Relaxed structures from a DFT study of Rh(cod)Cp adsorbed on Rh(111) precovered with 7.6 O per nm²

They can include metastable forms and reference structures, such as a clean host or a free molecule. Learned potentials proposed many of the starting structures, and made any amorphous part.

A slab (C13H17O12Rh101), relaxed in rev-vdW-DF2 with the first 50 atoms held:
143
Lattice="13.4753 0 0 -6.7377 11.67 0 0 0 27.5" pbc="T T F"
Rh 0 1.556 6
Rh 2.695 1.556 6
Rh 5.39 1.556 6
Rh 8.085 1.556 6
Rh 10.78 1.556 6
Rh -1.347 3.89 6
Rh 1.348 3.89 6
Rh 4.043 3.89 6
Rh 6.738 3.89 6
Rh 9.433 3.89 6
Rh -2.695 6.224 6
Rh 0 6.224 6
Rh 2.695 6.224 6
Rh 5.39 6.224 6
Rh 8.085 6.224 6
Rh -4.043 8.558 6
Rh -1.347 8.558 6
Rh 1.348 8.558 6
Rh 4.043 8.558 6
Rh 6.738 8.558 6
Rh -5.39 10.892 6
Rh -2.695 10.892 6
Rh 0 10.892 6
Rh 2.695 10.892 6
Rh 5.39 10.892 6
Rh 1.348 0.778 8.2
Rh 4.043 0.778 8.2
Rh 6.738 0.778 8.2
Rh 9.433 0.778 8.2
Rh 12.128 0.778 8.2
Rh 0 3.112 8.2
Rh 2.695 3.112 8.2
Rh 5.39 3.112 8.2
Rh 8.085 3.112 8.2
Rh 10.78 3.112 8.2
Rh -1.347 5.446 8.2
Rh 1.348 5.446 8.2
Rh 4.043 5.446 8.2
Rh 6.738 5.446 8.2
Rh 9.433 5.446 8.2
Rh -2.695 7.78 8.2
Rh 0 7.78 8.2
Rh 2.695 7.78 8.2
Rh 5.39 7.78 8.2
Rh 8.085 7.78 8.2
Rh -4.043 10.114 8.2
Rh -1.347 10.114 8.2
Rh 1.348 10.114 8.2
Rh 4.043 10.114 8.2
Rh 6.738 10.114 8.2
Rh 4.046 2.333 10.312
Rh 9.436 2.337 10.33
Rh 8.089 4.68 10.335
Rh 5.38 9.338 10.338
Rh 0.006 0.01 10.378
Rh 2.689 0.001 10.377
Rh 5.385 0.002 10.392
Rh 8.074 0.012 10.37
Rh 1.356 2.342 10.373
Rh 6.737 2.34 10.414
Rh 12.115 2.329 10.354
Rh -2.695 4.671 10.378
Rh -0.007 4.679 10.36
Rh 2.699 4.655 10.375
Rh 5.396 4.668 10.41
Rh -1.344 6.987 10.363
Rh 1.355 7.016 10.364
Rh 4.033 6.988 10.382
Rh 6.733 7.019 10.365
Rh 9.419 7.006 10.388
Rh -2.689 9.327 10.359
Rh -0.013 9.338 10.363
Rh 2.688 9.34 10.396
Rh 8.081 9.33 10.392
Rh 4.043 11.65 10.371
Rh 10.811 1.526 12.547
Rh 5.387 1.508 12.593
Rh 0.001 1.581 12.553
Rh 2.712 1.574 12.586
Rh 4.056 3.83 12.582
Rh -1.416 3.88 12.598
Rh 9.483 3.908 12.592
Rh -2.722 6.135 12.578
Rh 2.714 6.18 12.571
Rh 8.06 6.261 12.585
Rh 3.998 8.536 12.577
Rh -2.653 10.87 12.573
Rh -0.055 10.924 12.612
Rh 5.403 10.929 12.563
Rh 8.088 1.564 12.692
Rh 1.338 3.864 12.657
Rh 6.763 3.898 12.661
Rh 0.007 6.184 12.68
Rh 5.318 6.197 12.668
Rh -4.106 8.532 12.668
Rh -1.378 8.534 12.669
Rh 1.378 8.572 12.657
Rh 6.714 8.589 12.709
Rh 2.762 10.865 12.658
Rh -5.377 10.981 12.657
O 1.281 10.181 13.839
O 9.553 0.793 13.857
O 4.071 2.302 13.864
O -0.116 3.059 13.863
O 8.173 3.165 13.868
O 1.459 5.437 13.876
O 6.762 5.497 13.862
O -2.764 7.635 13.85
O 0.007 7.779 13.858
O 5.26 7.805 13.875
O -3.969 10.182 13.854
O 6.672 10.231 13.873
H 10.035 4.943 15.064
H 11.243 2.564 15.545
H -1.585 6.409 15.521
H 7.832 6.385 15.79
C 10.733 4.637 15.856
H -3.814 8.371 15.976
H 9.602 2.859 16.12
C -1.648 5.486 16.108
C 10.647 3.181 16.248
H 0.479 5.577 16.325
H -0.188 3.966 16.536
C 8.297 6.742 16.708
C -0.364 5.027 16.77
C -4.207 7.79 16.808
Rh -3.246 5.891 17.548
H -1.304 2.693 17.737
C 11.096 2.922 17.7
C 8.051 6.232 18.014
H 10.579 2.027 18.077
C -3.865 7.95 18.186
C -0.387 5.268 18.294
H 7.361 5.431 18.267
H -0.031 6.29 18.499
C 10.795 4.093 18.625
H -3.168 8.679 18.591
H 0.325 4.587 18.802
C -1.763 5.131 18.907
C 8.896 6.951 18.928
H 10.007 3.919 19.365
H -1.892 5.659 19.86
H 8.932 6.809 20.006

A slab (C13H17O12Rh101), relaxed in rev-vdW-DF2 with the first 50 atoms held:
143
Lattice="13.4753 0 0 -6.7377 11.67 0 0 0 27.5" pbc="T T F"
Rh 0 1.556 6
Rh 2.695 1.556 6
Rh 5.39 1.556 6
Rh 8.085 1.556 6
Rh 10.78 1.556 6
Rh -1.347 3.89 6
Rh 1.348 3.89 6
Rh 4.043 3.89 6
Rh 6.738 3.89 6
Rh 9.433 3.89 6
Rh -2.695 6.224 6
Rh 0 6.224 6
Rh 2.695 6.224 6
Rh 5.39 6.224 6
Rh 8.085 6.224 6
Rh -4.043 8.558 6
Rh -1.347 8.558 6
Rh 1.348 8.558 6
Rh 4.043 8.558 6
Rh 6.738 8.558 6
Rh -5.39 10.892 6
Rh -2.695 10.892 6
Rh 0 10.892 6
Rh 2.695 10.892 6
Rh 5.39 10.892 6
Rh 1.348 0.778 8.2
Rh 4.043 0.778 8.2
Rh 6.738 0.778 8.2
Rh 9.433 0.778 8.2
Rh 12.128 0.778 8.2
Rh 0 3.112 8.2
Rh 2.695 3.112 8.2
Rh 5.39 3.112 8.2
Rh 8.085 3.112 8.2
Rh 10.78 3.112 8.2
Rh -1.347 5.446 8.2
Rh 1.348 5.446 8.2
Rh 4.043 5.446 8.2
Rh 6.738 5.446 8.2
Rh 9.433 5.446 8.2
Rh -2.695 7.78 8.2
Rh 0 7.78 8.2
Rh 2.695 7.78 8.2
Rh 5.39 7.78 8.2
Rh 8.085 7.78 8.2
Rh -4.043 10.114 8.2
Rh -1.347 10.114 8.2
Rh 1.348 10.114 8.2
Rh 4.043 10.114 8.2
Rh 6.738 10.114 8.2
Rh -1.346 2.336 10.323
Rh 6.743 2.327 10.326
Rh -2.689 4.679 10.331
Rh 2.694 9.348 10.344
Rh 8.074 9.337 10.338
Rh 2.706 0.01 10.383
Rh 8.08 -0.001 10.38
Rh 10.775 0.015 10.382
Rh 1.335 2.328 10.351
Rh 4.048 2.344 10.369
Rh 9.421 2.33 10.437
Rh -0.001 4.669 10.394
Rh 2.684 4.683 10.356
Rh 5.391 4.657 10.373
Rh 8.095 4.667 10.409
Rh -4.047 7.016 10.363
Rh -1.353 7.006 10.397
Rh 1.338 6.989 10.374
Rh 4.047 7.018 10.362
Rh 6.728 6.986 10.384
Rh -2.706 9.328 10.371
Rh 0.005 9.327 10.373
Rh 5.388 9.338 10.398
Rh 6.739 11.649 10.369
Rh -1.349 11.667 10.4
Rh 0.041 1.523 12.539
Rh 1.333 8.517 12.549
Rh 2.704 1.575 12.557
Rh 5.386 1.587 12.583
Rh -1.306 3.888 12.566
Rh 1.287 3.861 12.575
Rh 6.749 3.856 12.558
Rh -0.047 6.193 12.619
Rh 5.392 6.187 12.574
Rh -2.701 6.288 12.572
Rh -1.345 8.524 12.581
Rh 6.69 8.528 12.575
Rh 0.017 10.845 12.642
Rh -5.372 10.926 12.561
Rh 8.081 1.552 12.717
Rh 10.815 1.58 12.681
Rh 4.01 3.88 12.65
Rh 9.461 3.908 12.678
Rh 2.666 6.218 12.657
Rh 8.016 6.203 12.671
Rh -4.069 8.585 12.708
Rh 4.059 8.553 12.672
Rh -2.679 10.942 12.687
Rh 2.703 10.926 12.651
Rh 5.481 10.861 12.659
O 12.268 0.796 13.861
O 6.645 2.411 13.885
O 2.572 3.062 13.872
O 10.872 3.17 13.882
O 4.109 5.456 13.868
O 9.487 5.521 13.859
O 2.597 7.814 13.859
O 7.955 7.804 13.879
O -1.324 10.026 13.882
O 4.079 10.123 13.868
O -4.119 10.222 13.885
O 1.356 11.624 13.915
H -0.678 5.052 14.59
C -0.175 6.043 14.792
H -2.021 7.312 15.234
H 1.872 5.265 15.422
C -1.002 7.036 15.505
C 1.05 5.955 15.606
H -1.227 2.21 15.965
H 10.275 4.98 16.357
C -0.224 7.644 16.521
C 1.034 6.977 16.584
H 10.101 2.668 16.692
H 0.819 3.164 16.734
Rh -0.64 5.398 16.921
C -1.25 2.459 17.036
C -2.616 4.602 17.206
H -0.542 8.47 17.152
C -0.081 3.374 17.326
H 1.843 7.204 17.274
C 10.857 3.09 17.37
H 12.354 1.498 17.57
H -2.76 6.526 18.138
C -2.337 5.52 18.243
H 10.54 2.831 18.393
C 0.092 4.123 18.512
H 1.108 4.459 18.743
H -1.332 3.049 19.715
C -0.862 4.044 19.694
C -1.933 5.15 19.652
H -1.534 6.056 20.134
H 10.653 4.854 20.241
H -0.287 4.13 20.629

A slab (C13H17O12Rh101), relaxed in rev-vdW-DF2 with the first 50 atoms held:
143
Lattice="13.4753 0 0 -6.7377 11.67 0 0 0 27.5" pbc="T T F"
Rh 0 1.556 6
Rh 2.695 1.556 6
Rh 5.39 1.556 6
Rh 8.085 1.556 6
Rh 10.78 1.556 6
Rh -1.347 3.89 6
Rh 1.348 3.89 6
Rh 4.043 3.89 6
Rh 6.738 3.89 6
Rh 9.433 3.89 6
Rh -2.695 6.224 6
Rh 0 6.224 6
Rh 2.695 6.224 6
Rh 5.39 6.224 6
Rh 8.085 6.224 6
Rh -4.043 8.558 6
Rh -1.347 8.558 6
Rh 1.348 8.558 6
Rh 4.043 8.558 6
Rh 6.738 8.558 6
Rh -5.39 10.892 6
Rh -2.695 10.892 6
Rh 0 10.892 6
Rh 2.695 10.892 6
Rh 5.39 10.892 6
Rh 1.348 0.778 8.2
Rh 4.043 0.778 8.2
Rh 6.738 0.778 8.2
Rh 9.433 0.778 8.2
Rh 12.128 0.778 8.2
Rh 0 3.112 8.2
Rh 2.695 3.112 8.2
Rh 5.39 3.112 8.2
Rh 8.085 3.112 8.2
Rh 10.78 3.112 8.2
Rh -1.347 5.446 8.2
Rh 1.348 5.446 8.2
Rh 4.043 5.446 8.2
Rh 6.738 5.446 8.2
Rh 9.433 5.446 8.2
Rh -2.695 7.78 8.2
Rh 0 7.78 8.2
Rh 2.695 7.78 8.2
Rh 5.39 7.78 8.2
Rh 8.085 7.78 8.2
Rh -4.043 10.114 8.2
Rh -1.347 10.114 8.2
Rh 1.348 10.114 8.2
Rh 4.043 10.114 8.2
Rh 6.738 10.114 8.2
Rh 4.047 2.333 10.312
Rh 9.436 2.337 10.331
Rh 8.089 4.68 10.336
Rh 5.381 9.338 10.338
Rh 0.006 0.01 10.378
Rh 2.689 0.001 10.377
Rh 5.385 0.002 10.392
Rh 8.074 0.012 10.37
Rh 1.356 2.342 10.373
Rh 6.738 2.34 10.415
Rh 12.115 2.33 10.354
Rh -2.695 4.671 10.378
Rh -0.007 4.679 10.36
Rh 2.7 4.655 10.375
Rh 5.397 4.668 10.41
Rh -1.343 6.987 10.363
Rh 1.356 7.016 10.364
Rh 4.033 6.988 10.382
Rh 6.733 7.018 10.366
Rh 9.419 7.006 10.388
Rh -2.689 9.327 10.359
Rh -0.013 9.338 10.363
Rh 2.688 9.34 10.396
Rh 8.081 9.33 10.391
Rh 4.043 11.65 10.371
Rh 10.811 1.527 12.547
Rh 5.388 1.508 12.593
Rh 0.001 1.581 12.553
Rh 2.712 1.575 12.586
Rh 4.057 3.831 12.582
Rh -1.416 3.88 12.599
Rh 9.483 3.908 12.592
Rh -2.721 6.135 12.578
Rh 2.715 6.18 12.571
Rh 8.061 6.262 12.588
Rh 3.998 8.536 12.577
Rh -2.652 10.871 12.573
Rh -0.054 10.925 12.612
Rh 5.403 10.929 12.563
Rh 8.089 1.565 12.693
Rh 1.338 3.864 12.657
Rh 6.764 3.899 12.662
Rh 0.007 6.184 12.679
Rh 5.319 6.197 12.669
Rh -4.105 8.533 12.665
Rh -1.377 8.535 12.668
Rh 1.378 8.573 12.657
Rh 6.715 8.589 12.709
Rh 2.762 10.865 12.658
Rh -5.378 10.981 12.657
O -2.763 7.637 13.848
O 1.281 10.181 13.839
O 9.554 0.794 13.858
O 4.071 2.302 13.864
O -0.116 3.059 13.863
O 8.175 3.165 13.869
O 1.46 5.438 13.875
O 6.764 5.498 13.864
O 0.008 7.779 13.857
O 5.261 7.805 13.875
O -3.97 10.182 13.853
O 6.673 10.231 13.873
H 10.022 4.949 15.093
H -1.6 6.428 15.509
H 11.24 2.578 15.567
H -4.01 8.208 15.842
C 10.734 4.652 15.876
H 7.705 6.155 15.979
C -1.646 5.507 16.102
H 9.614 2.874 16.178
C 10.661 3.199 16.279
H 0.484 5.613 16.275
H -0.167 4 16.51
C -0.346 5.061 16.741
C -4.314 7.691 16.75
C 8.223 6.609 16.823
Rh -3.214 5.917 17.568
H -1.254 2.732 17.737
C 11.144 2.953 17.723
H 10.642 2.057 18.118
C -3.88 7.999 18.076
C 8.107 6.216 18.185
C -0.339 5.313 18.262
H -3.188 8.79 18.355
H 0.015 6.338 18.453
C 10.857 4.129 18.645
H 7.48 5.414 18.567
H 0.386 4.64 18.761
C -1.702 5.173 18.904
C 8.986 7.048 18.959
H 10.085 3.956 19.403
H -1.815 5.706 19.856
H 9.112 7.008 20.039

A slab (C13H17O12Rh101), relaxed in rev-vdW-DF2 with the first 50 atoms held:
143
Lattice="13.4753 0 0 -6.7377 11.67 0 0 0 27.5" pbc="T T F"
Rh 0 1.556 6
Rh 2.695 1.556 6
Rh 5.39 1.556 6
Rh 8.085 1.556 6
Rh 10.78 1.556 6
Rh -1.347 3.89 6
Rh 1.348 3.89 6
Rh 4.043 3.89 6
Rh 6.738 3.89 6
Rh 9.433 3.89 6
Rh -2.695 6.224 6
Rh 0 6.224 6
Rh 2.695 6.224 6
Rh 5.39 6.224 6
Rh 8.085 6.224 6
Rh -4.043 8.558 6
Rh -1.347 8.558 6
Rh 1.348 8.558 6
Rh 4.043 8.558 6
Rh 6.738 8.558 6
Rh -5.39 10.892 6
Rh -2.695 10.892 6
Rh 0 10.892 6
Rh 2.695 10.892 6
Rh 5.39 10.892 6
Rh 1.348 0.778 8.2
Rh 4.043 0.778 8.2
Rh 6.738 0.778 8.2
Rh 9.433 0.778 8.2
Rh 12.128 0.778 8.2
Rh 0 3.112 8.2
Rh 2.695 3.112 8.2
Rh 5.39 3.112 8.2
Rh 8.085 3.112 8.2
Rh 10.78 3.112 8.2
Rh -1.347 5.446 8.2
Rh 1.348 5.446 8.2
Rh 4.043 5.446 8.2
Rh 6.738 5.446 8.2
Rh 9.433 5.446 8.2
Rh -2.695 7.78 8.2
Rh 0 7.78 8.2
Rh 2.695 7.78 8.2
Rh 5.39 7.78 8.2
Rh 8.085 7.78 8.2
Rh -4.043 10.114 8.2
Rh -1.347 10.114 8.2
Rh 1.348 10.114 8.2
Rh 4.043 10.114 8.2
Rh 6.738 10.114 8.2
Rh 4.053 2.329 10.336
Rh -0.01 4.669 10.332
Rh 8.089 4.679 10.336
Rh -2.698 9.335 10.335
Rh 5.389 9.338 10.337
Rh 0.008 0.013 10.383
Rh 2.686 0.009 10.381
Rh 8.078 0.006 10.372
Rh 1.352 2.344 10.372
Rh 6.738 2.339 10.414
Rh 9.427 2.336 10.356
Rh 12.108 2.327 10.36
Rh 2.696 4.656 10.377
Rh 5.392 4.667 10.41
Rh 10.775 4.673 10.379
Rh -1.341 6.992 10.356
Rh 1.35 7.017 10.353
Rh 4.037 6.984 10.377
Rh 6.736 7.017 10.371
Rh 9.42 7.008 10.39
Rh -0.016 9.342 10.375
Rh 2.705 9.341 10.37
Rh 8.081 9.331 10.401
Rh -1.348 11.668 10.406
Rh 4.042 11.654 10.37
Rh 10.793 1.519 12.536
Rh 1.34 8.553 12.523
Rh -0.006 1.591 12.562
Rh 2.687 1.591 12.582
Rh 5.31 1.563 12.649
Rh -1.42 3.877 12.596
Rh 4.032 3.859 12.578
Rh 9.49 3.923 12.582
Rh -2.678 6.171 12.57
Rh 0.016 6.25 12.578
Rh 2.671 6.209 12.561
Rh 8.077 6.267 12.595
Rh -1.345 8.499 12.582
Rh 4.007 8.525 12.561
Rh -2.712 10.858 12.556
Rh 5.399 10.928 12.567
Rh 1.304 3.908 12.688
Rh 6.754 3.928 12.665
Rh 5.302 6.208 12.67
Rh -4.07 8.52 12.696
Rh 6.731 8.584 12.715
Rh -0.068 10.82 12.692
Rh 2.77 10.817 12.689
Rh -5.39 10.981 12.67
Rh 8.086 1.513 12.838
O 6.573 0.723 13.898
O 9.621 0.746 13.896
O 3.928 2.389 13.907
O -0.127 3.071 13.873
O 8.189 3.222 13.863
O 6.763 5.522 13.861
O 1.342 5.557 13.876
O -2.625 7.681 13.865
O 5.258 7.813 13.877
O 1.343 9.963 13.872
O -3.985 10.168 13.871
O 6.664 10.227 13.878
H 10.09 4.85 15.065
H -1.498 6.278 15.484
H 11.247 2.452 15.559
H 7.911 6.28 15.802
C 10.787 4.538 15.856
H -3.754 8.287 15.964
C -1.573 5.365 16.085
H 9.621 2.788 16.15
C 10.674 3.088 16.263
H 0.559 5.405 16.275
H -0.144 3.817 16.515
C -0.291 4.884 16.738
C 8.382 6.645 16.714
C -4.133 7.705 16.802
Rh -3.144 5.816 17.541
H -1.27 2.582 17.74
C 11.134 2.834 17.713
C 8.154 6.137 18.023
H 10.601 1.956 18.105
C -3.782 7.875 18.177
C -0.29 5.144 18.258
H 7.477 5.329 18.285
H 0.09 6.161 18.446
C 10.873 4.021 18.628
H -3.09 8.613 18.573
H 0.414 4.455 18.766
C -1.661 5.044 18.888
C 8.999 6.869 18.928
H 10.092 3.872 19.381
H -1.767 5.584 19.836
H 9.046 6.73 20.006

A slab (C13H17O12Rh101), relaxed in rev-vdW-DF2 with the first 50 atoms held:
143
Lattice="13.4753 0 0 -6.7377 11.67 0 0 0 27.5" pbc="T T F"
Rh 0 1.556 6
Rh 2.695 1.556 6
Rh 5.39 1.556 6
Rh 8.085 1.556 6
Rh 10.78 1.556 6
Rh -1.347 3.89 6
Rh 1.348 3.89 6
Rh 4.043 3.89 6
Rh 6.738 3.89 6
Rh 9.433 3.89 6
Rh -2.695 6.224 6
Rh 0 6.224 6
Rh 2.695 6.224 6
Rh 5.39 6.224 6
Rh 8.085 6.224 6
Rh -4.043 8.558 6
Rh -1.347 8.558 6
Rh 1.348 8.558 6
Rh 4.043 8.558 6
Rh 6.738 8.558 6
Rh -5.39 10.892 6
Rh -2.695 10.892 6
Rh 0 10.892 6
Rh 2.695 10.892 6
Rh 5.39 10.892 6
Rh 1.348 0.778 8.2
Rh 4.043 0.778 8.2
Rh 6.738 0.778 8.2
Rh 9.433 0.778 8.2
Rh 12.128 0.778 8.2
Rh 0 3.112 8.2
Rh 2.695 3.112 8.2
Rh 5.39 3.112 8.2
Rh 8.085 3.112 8.2
Rh 10.78 3.112 8.2
Rh -1.347 5.446 8.2
Rh 1.348 5.446 8.2
Rh 4.043 5.446 8.2
Rh 6.738 5.446 8.2
Rh 9.433 5.446 8.2
Rh -2.695 7.78 8.2
Rh 0 7.78 8.2
Rh 2.695 7.78 8.2
Rh 5.39 7.78 8.2
Rh 8.085 7.78 8.2
Rh -4.043 10.114 8.2
Rh -1.347 10.114 8.2
Rh 1.348 10.114 8.2
Rh 4.043 10.114 8.2
Rh 6.738 10.114 8.2
Rh 4.047 2.332 10.312
Rh 9.435 2.331 10.325
Rh 12.114 2.324 10.349
Rh 8.094 4.682 10.332
Rh 5.382 9.331 10.335
Rh 0.007 0.006 10.374
Rh 2.688 -0.001 10.376
Rh 5.384 -0.001 10.391
Rh 8.073 0.008 10.369
Rh 1.357 2.341 10.369
Rh 6.738 2.337 10.412
Rh -2.695 4.681 10.416
Rh -0.01 4.678 10.351
Rh 2.698 4.653 10.374
Rh 5.399 4.667 10.409
Rh -4.038 7.004 10.426
Rh -1.353 6.986 10.389
Rh 1.353 7.012 10.361
Rh 4.034 6.984 10.383
Rh 6.74 7.015 10.369
Rh -2.69 9.325 10.357
Rh -0.015 9.335 10.362
Rh 2.687 9.334 10.394
Rh 8.082 9.325 10.39
Rh 4.043 11.64 10.365
Rh 10.81 1.497 12.539
Rh 0.008 1.563 12.549
Rh -1.391 3.821 12.549
Rh 9.454 3.852 12.544
Rh 5.386 1.507 12.593
Rh 2.713 1.573 12.583
Rh 4.056 3.828 12.582
Rh 2.712 6.175 12.574
Rh 8.059 6.257 12.587
Rh 3.998 8.527 12.576
Rh -2.657 10.875 12.57
Rh -0.058 10.918 12.612
Rh 5.404 10.914 12.558
Rh 8.077 1.542 12.692
Rh 1.343 3.857 12.652
Rh 6.755 3.892 12.662
Rh 0.008 6.181 12.655
Rh 5.318 6.193 12.67
Rh -1.368 8.54 12.651
Rh -4.113 8.553 12.662
Rh 1.38 8.566 12.655
Rh 6.715 8.58 12.71
Rh 2.762 10.853 12.654
Rh -5.382 10.979 12.653
Rh -2.725 6.051 12.813
O -2.759 7.744 13.84
O 0.01 7.773 13.848
O 1.281 10.174 13.841
O 9.553 0.783 13.863
O 4.069 2.3 13.866
O -0.089 3.038 13.867
O 8.157 3.141 13.872
O 1.447 5.431 13.878
O 6.76 5.488 13.864
O 5.258 7.799 13.879
O -3.976 10.203 13.855
O 6.668 10.224 13.875
H 10.855 4.163 14.533
C -2.671 5.23 14.886
H 8.591 5.318 15.43
H 11.839 1.311 15.54
H -0.485 5.515 15.464
C 9.619 5.56 15.698
C -1.533 5.666 15.715
H 8.818 2.576 16.281
H 9.836 0.462 16.369
H -0.278 3.034 16.452
C 11.787 1.353 16.64
C -3.448 6.342 16.805
C -2.022 6.407 16.814
Rh 10.83 4.181 16.916
H 12.428 0.524 17
C 10.323 1.148 17.078
C 9.547 2.454 17.092
C -1.114 2.684 17.07
H 9.365 6.799 17.536
H -1.412 6.922 17.552
H 10.269 0.672 18.069
C 9.379 3.269 18.23
H 8.503 3.928 18.245
C -1.274 3.276 18.34
H -0.557 4.057 18.614
H 11.584 1.514 19.41
C 11.483 2.606 19.501
C 9.998 3.01 19.584
H 9.417 2.241 20.13
H 9.911 3.935 20.175
H -1.49 2.881 20.441

A slab (C13H17O12Rh101), relaxed in rev-vdW-DF2 with the first 50 atoms held:
143
Lattice="13.4753 0 0 -6.7377 11.67 0 0 0 27.5" pbc="T T F"
Rh 0 1.556 6
Rh 2.695 1.556 6
Rh 5.39 1.556 6
Rh 8.085 1.556 6
Rh 10.78 1.556 6
Rh -1.348 3.89 6
Rh 1.348 3.89 6
Rh 4.043 3.89 6
Rh 6.738 3.89 6
Rh 9.433 3.89 6
Rh -2.695 6.224 6
Rh 0 6.224 6
Rh 2.695 6.224 6
Rh 5.39 6.224 6
Rh 8.085 6.224 6
Rh -4.043 8.558 6
Rh -1.348 8.558 6
Rh 1.348 8.558 6
Rh 4.043 8.558 6
Rh 6.738 8.558 6
Rh -5.39 10.892 6
Rh -2.695 10.892 6
Rh 0 10.892 6
Rh 2.695 10.892 6
Rh 5.39 10.892 6
Rh 1.348 0.778 8.2
Rh 4.043 0.778 8.2
Rh 6.738 0.778 8.2
Rh 9.433 0.778 8.2
Rh 12.128 0.778 8.2
Rh 0 3.112 8.2
Rh 2.695 3.112 8.2
Rh 5.39 3.112 8.2
Rh 8.085 3.112 8.2
Rh 10.78 3.112 8.2
Rh -1.348 5.446 8.2
Rh 1.348 5.446 8.2
Rh 4.043 5.446 8.2
Rh 6.738 5.446 8.2
Rh 9.433 5.446 8.2
Rh -2.695 7.78 8.2
Rh 0 7.78 8.2
Rh 2.695 7.78 8.2
Rh 5.39 7.78 8.2
Rh 8.085 7.78 8.2
Rh -4.043 10.114 8.2
Rh -1.348 10.114 8.2
Rh 1.348 10.114 8.2
Rh 4.043 10.114 8.2
Rh 6.738 10.114 8.2
Rh 4.048 2.332 10.312
Rh 9.435 2.331 10.325
Rh 12.114 2.324 10.348
Rh 8.094 4.682 10.332
Rh 5.383 9.331 10.335
Rh 0.007 0.006 10.374
Rh 2.689 -0.001 10.375
Rh 5.384 0 10.391
Rh 8.073 0.008 10.369
Rh 1.357 2.341 10.368
Rh 6.738 2.337 10.412
Rh -2.694 4.681 10.415
Rh -0.009 4.679 10.35
Rh 2.699 4.653 10.374
Rh 5.399 4.667 10.409
Rh -4.038 7.004 10.426
Rh -1.353 6.986 10.389
Rh 1.353 7.012 10.361
Rh 4.034 6.984 10.383
Rh 6.741 7.015 10.368
Rh -2.69 9.325 10.357
Rh -0.014 9.335 10.361
Rh 2.687 9.335 10.393
Rh 8.083 9.325 10.39
Rh 4.043 11.64 10.365
Rh 10.81 1.497 12.539
Rh 0.009 1.563 12.548
Rh -1.391 3.821 12.548
Rh 9.455 3.852 12.544
Rh 5.387 1.507 12.592
Rh 2.713 1.573 12.582
Rh 4.057 3.828 12.581
Rh 2.712 6.175 12.573
Rh 8.06 6.257 12.587
Rh 3.999 8.527 12.576
Rh -2.656 10.876 12.569
Rh -0.057 10.918 12.611
Rh 5.404 10.915 12.558
Rh 8.078 1.542 12.693
Rh 1.344 3.857 12.651
Rh 6.756 3.891 12.662
Rh 0.009 6.181 12.654
Rh 5.319 6.193 12.67
Rh -1.367 8.54 12.651
Rh -4.113 8.554 12.661
Rh 1.38 8.566 12.655
Rh 6.715 8.58 12.709
Rh 2.763 10.853 12.655
Rh -5.382 10.979 12.652
Rh -2.725 6.052 12.811
O -2.759 7.744 13.839
O 0.011 7.774 13.847
O 1.282 10.174 13.84
O 9.555 0.784 13.864
O 4.069 2.3 13.866
O -0.088 3.039 13.865
O 8.158 3.141 13.872
O 1.448 5.432 13.877
O 6.76 5.488 13.864
O 5.258 7.799 13.879
O -3.976 10.203 13.855
O 6.669 10.224 13.875
H 10.863 4.166 14.535
C -2.667 5.234 14.885
H 8.597 5.311 15.435
H 11.854 1.318 15.543
H -0.48 5.535 15.457
C 9.623 5.561 15.699
C -1.529 5.679 15.711
H 8.831 2.577 16.322
H 9.863 0.471 16.397
H -0.262 3.053 16.423
C 11.814 1.367 16.643
C -3.445 6.349 16.801
C -2.02 6.423 16.807
Rh 10.85 4.193 16.916
H 12.462 0.544 17.001
C 10.356 1.16 17.099
C 9.575 2.464 17.12
C -1.087 2.703 17.056
H 9.367 6.803 17.534
H -1.411 6.944 17.542
H 10.315 0.685 18.091
C -1.23 3.302 18.325
C 9.421 3.284 18.257
H 8.543 3.939 18.28
H -0.512 4.087 18.584
H 11.647 1.543 19.41
C 11.547 2.635 19.499
C 10.063 3.038 19.603
H 9.491 2.274 20.165
H 9.983 3.968 20.187
H -1.413 2.914 20.43
